Relaxed structures: F-43m AlP(110) on R-3m KLaO2(10-14)

4 cells of AlP(110) on 3 of KLaO2(10-14), with [1-10] along [20-2-1]; the film is strained by +1.7% and −2.9% in the plane and +0.0% along its normal. The learned potential PET-MAD placed the film on the substrate, for up to three pairs of terminations. DFT then relaxed up to 6 Å on each side of the interface, with the rest of the substrate held and the rest of the film rigid, and the same atoms of each slab alone.

The interface (40 Al, 21 K, 21 La, 42 O and 40 P atoms), relaxed in r2SCAN+rVV10:
164
Lattice="0 7.5034 0 -11.1099 0 0 0 0 50.4" pbc="T T F"
K -11.106 4.115 6.992
K -7.402 4.115 6.992
K -3.699 4.115 6.992
O -9.26 6.309 7.087
O -5.557 6.309 7.087
O -1.853 6.309 7.087
La -7.407 0.26 7.152
La -3.704 0.26 7.152
La -0.001 0.26 7.152
O -9.259 1.926 7.337
O -5.556 1.926 7.337
O -1.853 1.926 7.337
O -11.108 0.546 9.487
O -7.404 0.546 9.487
O -3.701 0.546 9.487
La -9.261 2.17 9.693
La -5.558 2.17 9.693
La -1.855 2.17 9.693
K -9.257 5.883 9.754
K -5.553 5.883 9.754
K -1.85 5.883 9.754
O -7.408 3.742 9.934
O -3.704 3.742 9.934
O -0.001 3.742 9.934
O -9.258 2.35 12.168
O -5.555 2.35 12.168
O -1.852 2.35 12.168
K -7.407 0.192 12.363
K -3.703 0.192 12.363
K 0 0.192 12.363
La -7.407 3.944 12.363
La -3.703 3.944 12.363
La 0 3.944 12.363
O -9.258 5.538 12.558
O -5.555 5.538 12.558
O -1.852 5.538 12.558
O -7.407 4.178 14.803
O -3.703 4.178 14.803
O 0 4.178 14.803
K -9.258 2.02 14.998
K -5.555 2.02 14.998
K -1.852 2.02 14.998
La -9.258 5.772 14.998
La -5.555 5.772 14.998
La -1.852 5.772 14.998
O -7.407 7.366 15.194
O -3.703 7.366 15.194
O 0 7.366 15.194
O -9.258 6.005 17.439
O -5.555 6.005 17.439
O -1.852 6.005 17.439
La -7.407 0.096 17.634
La -3.703 0.096 17.634
La 0 0.096 17.634
K -7.407 3.848 17.634
K -3.703 3.848 17.634
K 0 3.848 17.634
O -9.258 1.69 17.829
O -5.555 1.69 17.829
O -1.852 1.69 17.829
O -0.044 0.31 20.032
O -7.351 0.294 20.067
O -3.709 0.283 20.102
K -9.313 5.586 20.246
K -5.577 5.647 20.166
La -9.275 1.849 20.275
La -5.54 1.927 20.28
La -1.849 1.914 20.337
K -1.771 5.675 20.319
O -7.363 3.474 20.494
O -0.033 3.449 20.608
O -3.714 3.642 20.673
O -9.231 1.922 22.598
O -5.449 2.152 22.663
O -1.988 2.198 22.683
O -9.279 5.016 22.714
La -7.505 3.551 22.938
K -7.46 7.293 22.904
K -3.753 0.091 23.022
La -10.966 3.515 23.072
La -3.732 3.614 23.096
K -10.779 7.224 23.601
O -1.389 5.089 23.978
O -6.035 5.051 24.145
Al -6.841 5.192 25.727
Al -1.742 5.152 25.716
P -8.462 3.373 25.807
P -8.402 7.002 25.802
P -3.073 7.042 25.879
P -3.045 3.224 25.967
Al -7.387 1.439 26.409
Al -1.883 1.358 26.478
P -0.173 5.175 27.628
Al -9.746 6.956 27.735
P -0.005 1.397 27.819
Al -9.793 3.37 27.75
P -5.683 5.17 27.812
P -5.646 1.417 27.929
Al -4.28 3.325 27.922
Al -4.262 7.012 27.876
P -8.475 3.3 29.74
Al -1.423 5.171 29.694
P -8.473 7.021 29.749
Al -7.073 1.407 29.808
Al -1.438 1.409 29.768
P -2.846 3.295 29.79
Al -7.037 5.163 29.752
P -2.859 7.039 29.776
P -5.657 1.412 31.694
P -0.102 1.412 31.694
Al -9.801 3.287 31.694
Al -4.246 3.287 31.694
P -5.657 5.163 31.694
P -0.102 5.163 31.694
Al -9.801 7.039 31.694
Al -4.246 7.039 31.694
Al -7.024 1.411 33.626
Al -1.469 1.411 33.626
P -8.434 3.288 33.626
P -2.88 3.288 33.626
Al -7.024 5.163 33.626
Al -1.469 5.163 33.626
P -8.434 7.039 33.626
P -2.88 7.039 33.626
P -5.657 1.412 35.558
P -0.102 1.412 35.558
Al -9.801 3.287 35.558
Al -4.246 3.287 35.558
P -5.657 5.163 35.558
P -0.102 5.163 35.558
Al -9.801 7.039 35.558
Al -4.246 7.039 35.558
Al -7.024 1.411 37.489
Al -1.469 1.411 37.489
P -8.434 3.288 37.489
P -2.88 3.288 37.489
Al -7.024 5.163 37.489
Al -1.469 5.163 37.489
P -8.434 7.039 37.489
P -2.88 7.039 37.489
P -5.68 1.414 39.436
P -0.125 1.414 39.436
Al -9.817 3.289 39.393
Al -4.262 3.289 39.393
P -5.68 5.165 39.436
P -0.125 5.165 39.436
Al -9.817 7.041 39.393
Al -4.262 7.041 39.393
P -8.436 3.287 41.328
P -2.881 3.287 41.328
P -8.436 7.038 41.328
P -2.881 7.038 41.328
Al -7.023 1.41 41.426
Al -1.468 1.41 41.426
Al -7.023 5.162 41.426
Al -1.468 5.162 41.426
Al -10.217 3.287 42.822
Al -4.662 3.287 42.822
Al -10.217 7.039 42.822
Al -4.662 7.039 42.822
P -5.807 1.41 43.452
P -0.252 1.41 43.452
P -5.807 5.161 43.452
P -0.252 5.161 43.452

The strained slab of F-43m AlP(110) alone (40 Al and 40 P atoms), relaxed in r2SCAN+rVV10:
80
Lattice="0 7.5034 0 -11.1099 0 0 0 0 32" pbc="T T F"
P -8.575 3.283 7.12
P -3.02 3.282 7.12
P -8.575 7.034 7.12
P -3.02 7.034 7.12
Al -7.42 1.407 7.751
Al -1.865 1.407 7.75
Al -7.42 5.158 7.75
Al -1.865 5.158 7.75
Al -9.784 3.282 9.148
Al -4.229 3.282 9.148
Al -9.784 7.034 9.148
Al -4.229 7.034 9.148
P -5.646 1.406 9.253
P -0.091 1.406 9.253
P -5.646 5.158 9.253
P -0.091 5.158 9.253
P -8.456 3.282 11.148
P -2.901 3.282 11.148
P -8.456 7.034 11.148
P -2.901 7.034 11.148
Al -7.03 1.406 11.191
Al -1.475 1.406 11.191
Al -7.03 5.158 11.191
Al -1.475 5.158 11.191
P -5.651 1.406 13.104
P -0.097 1.406 13.104
Al -9.796 3.281 13.104
Al -4.241 3.281 13.104
P -5.651 5.157 13.104
P -0.097 5.157 13.104
Al -9.796 7.033 13.104
Al -4.241 7.033 13.104
Al -7.018 1.405 15.036
Al -1.463 1.405 15.036
P -8.429 3.282 15.036
P -2.874 3.282 15.036
Al -7.018 5.157 15.036
Al -1.463 5.157 15.036
P -8.429 7.033 15.036
P -2.874 7.033 15.036
P -5.651 1.406 16.967
P -0.097 1.406 16.967
Al -9.796 3.281 16.967
Al -4.241 3.281 16.967
P -5.651 5.157 16.967
P -0.097 5.157 16.967
Al -9.796 7.033 16.967
Al -4.241 7.033 16.967
Al -7.018 1.405 18.899
Al -1.463 1.405 18.899
P -8.429 3.282 18.899
P -2.874 3.282 18.899
Al -7.018 5.157 18.899
Al -1.463 5.157 18.899
P -8.429 7.033 18.899
P -2.874 7.033 18.899
P -5.675 1.408 20.845
P -0.12 1.408 20.845
Al -9.811 3.283 20.803
Al -4.256 3.283 20.803
P -5.675 5.159 20.845
P -0.12 5.159 20.845
Al -9.811 7.035 20.803
Al -4.256 7.035 20.803
P -8.43 3.281 22.737
P -2.875 3.281 22.737
P -8.43 7.032 22.737
P -2.875 7.032 22.737
Al -7.017 1.404 22.835
Al -1.462 1.404 22.835
Al -7.017 5.156 22.835
Al -1.462 5.156 22.835
Al -10.212 3.281 24.231
Al -4.657 3.281 24.231
Al -10.212 7.033 24.231
Al -4.657 7.033 24.231
P -5.801 1.404 24.861
P -0.246 1.404 24.861
P -5.801 5.155 24.861
P -0.246 5.155 24.861
